Relaxed surfaces of InF3 (R-3c)

Miller indices refer to the conventional cell with roughly a = 5.4 Å, c = 14.4 Å. A slab's termination, or an adsorbate's site, needn't be the most stable one. Unless it was free, the lattice is the bulk crystal's, which may come from another functional.

A (01-12) slab (18 F and 6 In atoms), relaxed in r2SCAN:
24
Lattice="5.2956 0 0 0 5.7482 0 0 0 25.9907" pbc="T T F"
F 1.814 3.013 7.287
F 3.792 5.035 8.534
F 4.409 2.15 8.608
In 2.674 3.284 9.011
In 0.007 0.453 9.253
F 1.057 4.51 9.632
F 1.717 1.483 9.683
F 3.301 3.519 11.008
F 4.475 0.65 11.119
F 0.97 2.632 12.476
F 1.657 5.489 12.456
In 0 0.87 12.995
In 2.648 3.744 12.995
F 3.639 1.999 13.534
F 4.325 4.856 13.515
F 0.821 1.09 14.872
F 1.995 3.969 14.982
F 3.578 0.256 16.308
F 4.238 2.978 16.359
In 5.288 1.286 16.738
In 2.621 4.204 16.979
F 0.887 5.337 17.382
F 1.503 2.452 17.457
F 3.482 4.475 18.704

A (01-12) slab (18 F and 6 In atoms), relaxed in r2SCAN with the first 8 atoms held:
24
Lattice="5.2956 0 0 0 5.7482 0 0 0 24.5658" pbc="T T F"
F 4.324 2.197 11.054
F 3.619 5.071 11.054
In 0 0.435 11.57
In 2.648 3.309 11.57
F 1.676 1.547 12.087
F 0.971 4.421 12.087
F 4.591 0.652 13.512
F 3.353 3.526 13.512
F 1.271 2.69 7.139
F 1.377 5.564 7.139
F 4.016 2.719 8.228
F 3.927 5.593 8.228
In 2.391 1.313 8.27
In 0.256 4.187 8.27
F 1.008 0.115 9.606
F 1.64 2.989 9.606
F 1.09 2.48 14.672
F 1.557 5.355 14.672
In 0.095 0.836 15.544
In 2.553 3.71 15.544
F 3.777 2.088 15.911
F 4.167 4.962 15.911
F 1.221 1.153 17.175
F 1.427 4.027 17.175

A (11-23) slab (60 F and 20 In atoms), relaxed in r2SCAN:
80
Lattice="9.1722 0 0 -3.0574 11.0825 0 0 0 26.045" pbc="T T F"
F -0.335 8.225 6.869
F 6.209 9.348 7.466
F 2.078 0.427 7.639
F 8.559 1.974 7.602
F 7.532 5.693 7.941
F 0.801 4.671 8.065
In -1.576 7.837 8.302
In 0.102 0.124 8.386
In -1.043 3.79 8.683
F 6.095 3.941 9.184
F 1.574 10.185 9.306
F 4.526 10.392 9.28
In 2.983 0.314 9.538
F 3.133 4.632 9.525
F -1.463 9.76 9.485
F 4.188 1.964 9.63
F 0 7.282 9.616
F 2.772 7.53 9.615
In 1.474 5.851 9.705
F 1.122 1.285 9.803
F 6.22 7.413 9.773
F 7.807 2.109 9.996
F -0.099 4.526 10.361
In 3.096 9.411 10.501
In 4.634 3.742 10.65
F 6.235 0.149 11.532
F 4.785 5.624 11.512
F 2.945 0.076 11.592
F 4.562 8.603 11.711
F 1.577 5.758 11.776
F 9.068 0.157 11.912
F 7.558 5.786 11.912
In 6.081 7.205 11.868
In 7.615 1.641 12.022
F 6.053 3.012 11.973
F 1.759 8.827 11.983
F 3.289 3.116 12.111
F -1.734 8.739 12.151
F -0.113 3.046 12.469
In 0 5.061 13.023
In -1.529 10.602 13.023
F 0.113 7.076 13.576
F 1.734 1.382 13.894
F 5.884 7.006 13.934
In 1.557 8.48 14.023
F 7.413 1.294 14.062
F 1.614 4.335 14.133
F 3.12 7.109 14.072
F 0.104 9.965 14.133
In 3.091 2.916 14.177
F 4.61 1.519 14.334
F 7.595 4.364 14.269
F 4.387 4.498 14.533
F 2.937 9.973 14.513
F 6.227 10.046 14.453
In 4.539 6.379 15.395
In 6.076 0.711 15.544
F 0.099 5.596 15.684
F 1.365 8.012 16.049
F -1.122 8.836 16.242
F 2.952 2.708 16.272
In 7.698 4.271 16.34
F 6.4 2.591 16.43
F 0 2.84 16.429
F 4.984 8.158 16.415
F 6.039 5.49 16.52
In 6.189 9.808 16.507
F 1.463 0.361 16.56
F 4.541 11.019 16.739
F 1.589 10.812 16.765
F 3.078 6.181 16.861
In 1.043 6.331 17.362
In 1.576 2.284 17.743
In -0.102 9.997 17.659
F -0.801 5.45 17.98
F 1.64 4.428 18.104
F 0.614 8.148 18.443
F -2.078 9.695 18.406
F 2.963 0.773 18.579
F 0.335 1.897 19.176

A (02-21) slab (60 F and 20 In atoms), relaxed in r2SCAN:
80
Lattice="5.2956 0 0 0 19.7094 0 0 0 25.6664" pbc="T T F"
F 3.109 17.131 6.406
F 1.119 7.89 6.531
F 1.336 4.875 7.425
F 3.844 5.934 7.848
F 0.536 15.544 7.833
In 0.42 6.741 7.908
In 2.198 16.697 8.028
F 0.843 0.764 8.339
F 4.014 12.576 8.485
F 4.216 3.201 8.705
In 2.709 4.556 8.967
F 1.534 13.207 9.009
F 3.36 15.379 9.069
F 5.006 8.225 9.225
In 5.073 14.197 9.301
F 1.838 17.968 9.513
F 1.409 6.118 9.616
In 0.029 1.767 9.81
F 3.586 0.601 9.907
F 1.236 10.608 9.944
F 1.601 3.168 9.974
In 2.789 11.958 10.11
F 0.635 15.553 10.607
F 3.658 5.363 10.651
F 3.815 10.336 10.817
F 4.361 13.13 10.913
In 0.195 9.137 11.031
F 4.277 17.749 11.149
F 0.952 0.496 11.243
F 1.967 8.11 11.187
In 2.632 19.031 11.181
F 4.628 2.779 11.537
F 1.938 12.766 11.822
F 4.468 7.673 12.078
F 1.054 5.26 12.237
In 2.759 6.466 12.178
F 3.615 15.245 12.309
In 5.293 16.449 12.444
F 1.697 17.612 12.368
F 3.443 0.254 12.833
F 0.608 10.108 12.833
In 5.293 3.768 13.222
F 1.697 2.604 13.298
F 3.615 4.972 13.358
F 1.054 14.956 13.43
In 2.759 13.751 13.488
F 4.468 12.544 13.588
F 1.938 7.45 13.845
F 4.628 17.438 14.13
F 0.952 0.011 14.424
In 2.632 1.185 14.485
F 4.277 2.468 14.518
F 1.967 12.106 14.48
In 0.195 11.08 14.635
F 4.361 7.086 14.753
F 3.815 9.88 14.849
F 3.658 14.854 15.015
F 0.635 4.664 15.06
In 2.789 8.259 15.556
F 1.236 9.608 15.722
F 1.601 17.049 15.692
F 3.586 19.616 15.759
In 0.029 18.45 15.856
F 1.409 14.099 16.051
F 1.838 2.249 16.154
In 5.073 6.02 16.366
F 5.006 11.991 16.442
F 3.36 4.837 16.597
F 1.534 7.01 16.658
In 2.709 15.661 16.7
F 4.216 17.015 16.962
F 4.014 7.641 17.182
F 0.843 19.453 17.328
In 2.198 3.52 17.639
F 0.536 4.673 17.834
In 0.42 13.475 17.758
F 3.844 14.283 17.818
F 1.336 15.342 18.242
F 1.119 12.327 19.136
F 3.109 3.086 19.261

A (01-15) slab (60 F and 20 In atoms), relaxed in r2SCAN with the first 30 atoms held:
80
Lattice="9.4408 0 0 -2.9704 10.1661 0 0 0 26.6574" pbc="T T F"
F 3.502 4.794 11.193
F 2.017 9.877 11.193
In 5.515 4.37 11.481
In 4.029 9.453 11.481
F 7.528 3.946 11.769
F 6.042 9.029 11.769
F 2.957 1.598 12.097
F 1.472 6.681 12.097
F 7.282 1.116 12.425
F 5.797 6.199 12.425
In -0.691 2.557 12.713
In -2.176 7.64 12.713
F 0.777 3.998 13.001
F -0.708 9.081 13.001
F 5.102 3.515 13.329
F 3.617 8.598 13.329
F 0.531 1.167 13.657
F -0.954 6.25 13.657
In 2.544 0.743 13.945
In 1.059 5.826 13.945
F 4.557 0.319 14.233
F 3.072 5.402 14.233
F 7.942 3.055 14.56
F 6.457 8.138 14.56
F 2.826 2.572 14.888
F 1.341 7.655 14.888
In 4.294 4.013 15.176
In 2.809 9.096 15.176
F 7.247 0.371 15.464
F 5.762 5.454 15.464
F 7.369 0.397 6.463
F 6.144 4.555 6.454
F -0.112 4.619 7.677
F 0.681 1.864 7.762
In 8.397 0.796 8.035
In 7.31 4.823 7.957
F -1.626 6.865 8.022
F -2.679 9.386 8.413
F 0.475 9.991 8.54
F 7.794 2.806 8.623
F 2.371 4.987 8.624
In 0.908 3.443 9.08
In -0.925 8.466 9.135
F 2.727 2.532 9.326
F 0.938 7.528 9.303
F 7.3 0.189 9.649
F 6.11 5.098 9.613
In 3.692 1.015 10.261
In 2.208 6.2 10.255
F 0.481 4.941 10.403
F 3.692 7.64 10.472
F 5.18 2.49 10.55
F -0.989 9.958 10.553
F 0.122 2.265 10.722
F -1.487 7.27 10.783
F 2.159 0.06 15.874
F 0.524 5.141 15.928
F 0.293 2.06 16.106
F 5.575 2.598 16.115
F 4.085 7.765 16.181
F -1.202 7.214 16.265
In 7.634 2.173 16.397
In 6.101 7.329 16.401
F 3.536 4.599 17.006
F 1.914 9.396 17.04
F 7.627 3.973 17.325
F 6.449 9.136 17.354
In 1.041 0.762 17.521
In -0.759 5.714 17.581
F 6.619 6.227 18.037
F 1.714 6.544 18.023
F 8.477 1.297 18.114
F 2.023 2.474 18.257
In 2.304 4.523 18.628
F -0.478 9.952 18.635
In 1.045 8.506 18.693
F 0.272 4.492 18.89
F -0.537 7.246 18.999
F 3.334 4.756 20.231
F 2.217 8.936 20.154

A (11-26) slab (36 F and 12 In atoms), relaxed in r2SCAN with the first 16 atoms held:
48
Lattice="7.8157 0 0 -3.588 8.4413 0 0 0 24.1372" pbc="T T F"
F 4.55 1.934 10.754
F 3.233 4.529 10.934
F 1.917 7.626 10.934
In 1.279 3.866 11.173
In 5.187 3.866 11.173
F 0.642 0.105 11.411
F -0.675 3.203 11.411
F -1.991 5.798 11.592
F 0.962 5.392 12.546
F 1.917 2.643 12.726
F -0.355 7.987 12.726
In -2.309 7.324 12.965
In 1.599 7.324 12.965
F 4.869 3.564 13.203
F 3.553 6.661 13.203
F 5.825 0.815 13.384
F 1.223 3.657 6.502
F 3.478 5.338 7.147
F -0.717 5.676 7.088
In 1.356 5.276 7.524
F -2.436 7.942 7.463
In 5.271 5.915 7.93
F 3.916 1.489 7.991
F 1.6 7.231 7.95
F 6.81 0.977 9.051
F 5.592 4.288 9.144
In 4.791 0.378 9.345
In 0.94 0.381 9.38
F 0.819 5.012 9.498
F 4.376 6.818 9.515
F -0.754 7.973 9.677
F 1.519 2.325 9.758
F 1.039 0.424 14.379
F -0.275 3.217 14.46
F 2.41 4.372 14.622
F -1.849 6.178 14.639
In 1.619 2.368 14.757
In 5.583 2.371 14.792
F 1.194 6.902 14.993
F 3.565 1.772 15.086
F 6.459 1.259 16.146
F 5.186 3.959 16.187
In 1.515 5.275 16.208
In -2.385 5.914 16.614
F 1.407 3.247 16.675
F -0.313 5.514 17.049
F 3.308 5.852 16.99
F -2.252 7.533 17.635
